Relaxed structures: P63/mmc Ta3AlC2(0001) on Fm-3m Al(111)

7 cells of Ta3AlC2(0001) on 9 of Al(111), with [41-50] along [10-1]; the film is strained by +3.5% and +3.5% in the plane and −3.3% along its normal. The learned potential PET-MAD placed the film on the substrate, for up to three pairs of terminations. DFT then relaxed up to 6 Å on each side of the interface, with the rest of the substrate held and the rest of the film rigid, and the same atoms of each slab alone.

The interface (68 Al, 28 C and 42 Ta atoms), relaxed in r2SCAN+rVV10:
138
Lattice="8.4381 0 0 -4.219 7.3076 0 0 0 43.2" pbc="T T F"
Al 1.405 0.803 6.538
Al 4.217 0.803 6.538
Al 7.03 0.803 6.538
Al -0.002 3.239 6.538
Al 2.811 3.239 6.538
Al 5.624 3.239 6.538
Al -1.408 5.675 6.538
Al 1.405 5.675 6.538
Al 4.217 5.675 6.538
Al 0.002 1.62 8.856
Al 2.814 1.62 8.856
Al 5.627 1.62 8.856
Al -1.405 4.056 8.856
Al 1.408 4.056 8.856
Al 4.221 4.056 8.856
Al -2.811 6.492 8.856
Al 0.002 6.492 8.856
Al 2.814 6.492 8.856
Al 0 0 11.152
Al 2.813 0 11.152
Al 5.625 0 11.152
Al -1.406 2.436 11.152
Al 1.406 2.436 11.152
Al 4.219 2.436 11.152
Al -2.813 4.872 11.152
Al 0 4.872 11.152
Al 2.813 4.872 11.152
Al 1.406 0.812 13.449
Al 4.219 0.812 13.449
Al 7.032 0.812 13.449
Al 0 3.248 13.449
Al 2.813 3.248 13.449
Al 5.625 3.248 13.449
Al -1.406 5.684 13.449
Al 1.406 5.684 13.449
Al 4.219 5.684 13.449
Al 0.011 1.608 15.732
Al 2.86 1.632 15.681
Al 5.651 1.607 15.722
Al -1.365 4.021 15.743
Al 0.053 6.431 15.694
Al -2.813 6.475 15.691
Al 1.451 4.012 15.796
Al 4.274 4.055 15.798
Al 2.818 6.477 15.81
Al -1.365 7.283 17.701
Al 0.084 0.165 18.051
Al 4.41 2.291 18.071
Al -1.367 2.403 18.106
Al 1.701 2.432 18.083
Al -0.153 4.764 18.072
Al 5.511 5.036 18.072
Al 1.334 7.048 18.08
Al 2.845 4.849 18.166
Ta 5.824 1.085 20.397
Ta 0.379 2.046 20.394
Ta 3.387 3.148 20.409
Ta -1.936 4.146 20.402
Ta 1.075 5.241 20.408
Ta 4.04 6.197 20.402
Ta -1.392 7.296 20.37
C 1.028 0.325 21.585
C 4.018 1.379 21.586
C -1.394 2.424 21.631
C 1.603 3.46 21.602
C 4.658 4.496 21.599
C -0.78 5.573 21.587
C 2.233 6.624 21.599
Ta 7.643 0.689 22.867
Ta 2.216 1.735 22.878
Ta 5.233 2.78 22.878
Ta -0.187 3.825 22.871
Ta 2.827 4.867 22.911
Ta -2.602 5.912 22.882
Ta 0.413 6.955 22.889
C 5.844 1.038 24.175
C 0.416 2.081 24.173
C 3.428 3.123 24.178
C -1.993 4.17 24.176
C 1.018 5.215 24.178
C 4.035 6.259 24.177
C -1.392 7.3 24.172
Ta 1.025 0.334 25.378
Ta 4.038 1.378 25.378
Ta -1.386 2.422 25.378
Ta 1.628 3.466 25.378
Ta 4.641 4.51 25.378
Ta -0.783 5.554 25.378
Ta 2.23 6.598 25.378
Al 7.656 0.682 27.549
Al 2.232 1.727 27.549
Al 5.246 2.77 27.549
Al -0.179 3.814 27.549
Al 2.835 4.858 27.549
Al -2.59 5.902 27.549
Al 0.424 6.946 27.549
Ta 1.028 0.334 29.725
Ta 4.042 1.377 29.725
Ta -1.383 2.421 29.725
Ta 1.631 3.465 29.725
Ta 4.644 4.509 29.725
Ta -0.78 5.553 29.725
Ta 2.233 6.597 29.725
C 5.85 1.029 30.902
C 0.425 2.073 30.902
C 3.439 3.117 30.902
C -1.986 4.161 30.902
C 1.028 5.205 30.902
C 4.042 6.249 30.902
C -1.383 7.293 30.902
Ta 7.658 0.681 32.181
Ta 2.233 1.725 32.181
Ta 5.247 2.769 32.181
Ta -0.177 3.813 32.181
Ta 2.836 4.857 32.181
Ta -2.588 5.901 32.181
Ta 0.425 6.945 32.181
C 1.028 0.331 33.467
C 4.041 1.375 33.467
C -1.383 2.419 33.467
C 1.63 3.463 33.467
C 4.644 4.507 33.467
C -0.781 5.551 33.467
C 2.233 6.595 33.467
Ta 5.847 1.026 34.644
Ta 0.423 2.07 34.644
Ta 3.436 3.114 34.644
Ta -1.988 4.158 34.644
Ta 1.025 5.202 34.644
Ta 4.039 6.245 34.644
Ta -1.385 7.289 34.644
Al 7.664 0.686 36.786
Al 2.239 1.73 36.786
Al 5.253 2.774 36.786
Al -0.172 3.818 36.786
Al 2.842 4.862 36.786
Al -2.583 5.906 36.786
Al 0.431 6.95 36.786

The strained slab of P63/mmc Ta3AlC2(0001) alone (14 Al, 28 C and 42 Ta atoms), relaxed in r2SCAN+rVV10:
84
Lattice="8.4381 0 0 -4.219 7.3076 0 0 0 30.24" pbc="T T F"
Ta 2.8 0.019 6.986
Ta 5.814 1.063 6.986
Ta 0.39 2.107 6.986
Ta 3.403 3.151 6.986
Ta -2.022 4.194 6.986
Ta 0.992 5.238 6.986
Ta 4.006 6.282 6.986
C 0.995 0.362 8.08
C 4.009 1.405 8.08
C 7.022 2.449 8.08
C 1.598 3.494 8.08
C 4.612 4.537 8.08
C -0.813 5.581 8.08
C 2.201 6.625 8.08
Ta 7.627 0.708 9.404
Ta 2.202 1.752 9.404
Ta 5.216 2.796 9.404
Ta -0.209 3.84 9.404
Ta 2.805 4.884 9.404
Ta -2.62 5.928 9.404
Ta 0.394 6.971 9.404
C 2.805 0.014 10.702
C 5.818 1.057 10.702
C 0.394 2.101 10.702
C 3.407 3.145 10.702
C -2.017 4.189 10.702
C 0.996 5.233 10.702
C 4.01 6.277 10.702
Ta 0.996 0.35 11.867
Ta 4.01 1.394 11.867
Ta 7.024 2.438 11.867
Ta 1.599 3.482 11.867
Ta 4.613 4.526 11.867
Ta -0.812 5.57 11.867
Ta 2.202 6.614 11.867
Al 7.628 0.699 14.039
Al 2.203 1.743 14.039
Al 5.217 2.787 14.039
Al -0.208 3.831 14.039
Al 2.806 4.875 14.039
Al -2.618 5.919 14.039
Al 0.395 6.963 14.039
Ta 1 0.35 16.214
Ta 4.013 1.394 16.214
Ta 7.027 2.438 16.214
Ta 1.602 3.482 16.214
Ta 4.616 4.526 16.214
Ta -0.809 5.57 16.214
Ta 2.205 6.614 16.214
C 2.808 0.002 17.391
C 5.821 1.046 17.391
C 0.397 2.09 17.391
C 3.41 3.134 17.391
C -2.014 4.178 17.391
C 0.999 5.222 17.391
C 4.013 6.265 17.391
Ta 7.63 0.698 18.67
Ta 2.205 1.741 18.67
Ta 5.219 2.785 18.67
Ta -0.206 3.829 18.67
Ta 2.808 4.873 18.67
Ta -2.617 5.917 18.67
Ta 0.397 6.961 18.67
C 0.999 0.347 19.957
C 4.013 1.391 19.957
C 7.026 2.435 19.957
C 1.602 3.479 19.957
C 4.615 4.523 19.957
C -0.809 5.567 19.957
C 2.204 6.611 19.957
Ta 5.819 1.042 21.134
Ta 0.394 2.086 21.134
Ta 3.408 3.13 21.134
Ta -2.017 4.174 21.134
Ta 0.997 5.218 21.134
Ta 4.01 6.262 21.134
Ta -1.414 7.306 21.134
Al 7.635 0.703 23.275
Al 2.211 1.746 23.275
Al 5.224 2.79 23.275
Al -0.2 3.834 23.275
Al 2.813 4.878 23.275
Al -2.611 5.922 23.275
Al 0.403 6.966 23.275
